Relaxed surfaces of Rh2TiSn (Fm-3m)

Miller indices refer to the conventional cell with roughly a = 6.2 Å. A slab's termination, or an adsorbate's site, needn't be the most stable one. Unless it was free, the lattice is the bulk crystal's, which may come from another functional.

A (110) slab (10 Rh, 5 Sn and 5 Ti atoms, net moment 1.1 μB), relaxed in r2SCAN with the first 4 atoms held:
20
Lattice="4.4615 0 0 0 6.3095 0 0 0 23.6229" pbc="T T F"
Ti 0 0 11.811
Rh 2.231 1.577 11.811
Sn 0 3.155 11.811
Rh 2.231 4.732 11.811
Sn 0 3.155 7.127
Ti 0 0 7.466
Rh 2.231 1.608 7.551
Rh 2.231 4.702 7.551
Ti 2.231 3.155 9.518
Sn 2.231 0 9.63
Rh 0 1.578 9.584
Rh 0 4.731 9.584
Sn 2.231 0 13.993
Rh 0 1.578 14.039
Rh 0 4.731 14.039
Ti 2.231 3.155 14.105
Rh 2.231 1.608 16.072
Rh 2.231 4.702 16.072
Ti 0 0 16.157
Sn 0 3.155 16.496

A (331) slab (32 Rh, 16 Sn and 16 Ti atoms), relaxed in r2SCAN with the first 22 atoms held:
64
Lattice="8.9229 0 0 2.2307 9.7236 0 0 0 26.2799" pbc="T T F"
Rh 2.231 2.559 11.331
Rh 6.692 2.559 11.331
Ti 4.461 1.024 11.692
Ti 8.923 1.024 11.692
Rh 4.461 9.212 12.054
Rh 8.923 9.212 12.054
Sn 2.231 7.676 12.416
Sn 6.692 7.676 12.416
Rh 4.461 6.141 12.778
Rh 8.923 6.141 12.778
Ti 2.231 4.606 13.14
Ti 6.692 4.606 13.14
Rh 4.461 3.071 13.502
Rh 8.923 3.071 13.502
Sn 2.231 1.535 13.864
Sn 6.692 1.535 13.864
Rh 0 0 14.226
Rh 4.461 0 14.226
Ti 4.461 8.188 14.587
Ti 8.923 8.188 14.587
Rh 2.231 6.653 14.949
Rh 6.692 6.653 14.949
Ti 2.234 9.491 7.754
Sn 2.234 6.397 7.86
Sn 6.697 6.55 7.946
Rh 4.389 7.965 8.037
Rh 9.003 7.961 8.044
Rh 8.896 5.063 8.635
Rh 4.497 5.098 8.653
Ti 2.221 3.601 8.923
Ti 6.699 3.635 8.89
Sn 2.388 0.611 9.19
Sn 6.535 0.623 9.184
Rh 8.927 1.938 9.252
Rh 4.456 2.187 9.411
Rh 6.695 8.676 9.964
Rh 2.226 8.795 9.96
Ti 4.45 7.188 10.211
Ti 8.937 7.177 10.215
Rh 2.207 5.665 10.62
Rh 6.714 5.656 10.625
Sn 8.923 4.072 11.017
Sn 4.459 4.15 11.062
Sn 4.464 5.062 15.217
Sn 8.923 5.14 15.263
Rh 6.716 3.546 15.66
Rh 2.209 3.555 15.655
Ti 4.473 2.024 16.069
Ti 8.909 2.035 16.065
Rh 6.697 0.417 16.32
Rh 2.228 0.536 16.316
Rh 4.467 7.025 16.869
Rh 8.919 7.274 17.028
Sn 2.388 8.589 17.096
Sn 6.534 8.601 17.09
Ti 2.224 5.577 17.39
Ti 6.701 5.611 17.357
Rh 4.426 4.114 17.627
Rh 8.95 4.149 17.645
Rh 4.534 1.247 18.243
Rh 8.843 1.25 18.236
Sn 2.226 2.662 18.334
Sn 6.689 2.815 18.42
Ti 8.92 9.444 18.526

A (211) slab (16 Rh, 8 Sn and 8 Ti atoms), relaxed in r2SCAN with the first 16 atoms held:
32
Lattice="4.4615 0 0 0 10.9283 0 0 0 23.7154" pbc="T T F"
Sn 2.231 1.821 9.926
Rh 2.231 4.553 9.926
Ti 2.231 7.286 9.926
Rh 2.231 10.018 9.926
Rh 0 0.911 11.214
Ti 0 3.643 11.214
Rh 0 6.375 11.214
Sn 0 9.107 11.214
Ti 2.231 0 12.502
Rh 2.231 2.732 12.502
Sn 2.231 5.464 12.502
Rh 2.231 8.196 12.502
Sn 0 1.821 13.79
Rh 0 4.553 13.79
Ti 0 7.286 13.79
Rh 0 10.018 13.79
Sn 2.231 9.388 7.241
Rh 2.231 1.138 7.501
Ti 2.231 3.694 7.551
Rh 2.231 6.732 7.699
Sn 0 5.611 8.412
Ti 0 0.134 8.459
Rh 0 2.91 8.606
Rh 0 8.488 8.67
Rh 2.231 6.084 15.045
Rh 2.231 0.733 15.109
Ti 2.231 3.509 15.257
Sn 2.231 8.96 15.304
Rh 0 7.839 16.016
Rh 0 2.505 16.214
Ti 0 10.877 16.164
Sn 0 5.184 16.475

A (221) slab (20 Rh, 10 Sn and 10 Ti atoms), relaxed in r2SCAN with the first 14 atoms held:
40
Lattice="4.4615 0 0 0 13.3844 0 0 0 25.2158" pbc="T T F"
Sn 2.231 0.744 11.031
Ti 0 7.436 11.031
Rh 2.231 5.949 11.556
Rh 0 12.641 11.556
Sn 0 4.461 12.082
Ti 2.231 11.154 12.082
Rh 2.231 2.974 12.608
Rh 0 9.667 12.608
Ti 0 1.487 13.134
Sn 2.231 8.179 13.134
Rh 2.231 0 13.659
Rh 0 6.692 13.659
Ti 2.231 5.205 14.185
Sn 0 11.897 14.185
Sn 0 2.796 7.754
Rh 2.231 4.212 7.779
Ti 2.231 9.64 8.201
Rh 2.231 1.397 8.558
Sn 2.231 6.687 8.661
Rh 0 8.24 8.712
Ti 0 0.046 8.942
Rh 0 5.229 9.549
Rh 2.231 11.897 9.469
Ti 2.231 3.704 9.943
Sn 0 10.538 9.897
Rh 0 2.237 10.517
Rh 2.231 8.925 10.541
Rh 0 3.716 14.675
Rh 2.231 10.404 14.699
Sn 2.231 2.103 15.319
Ti 0 8.937 15.273
Rh 0 0.744 15.747
Rh 2.231 7.412 15.667
Ti 2.231 12.595 16.274
Rh 2.231 4.401 16.504
Sn 0 5.954 16.555
Rh 0 11.244 16.658
Ti 0 3.001 17.014
Rh 0 8.429 17.437
Sn 2.231 9.845 17.462
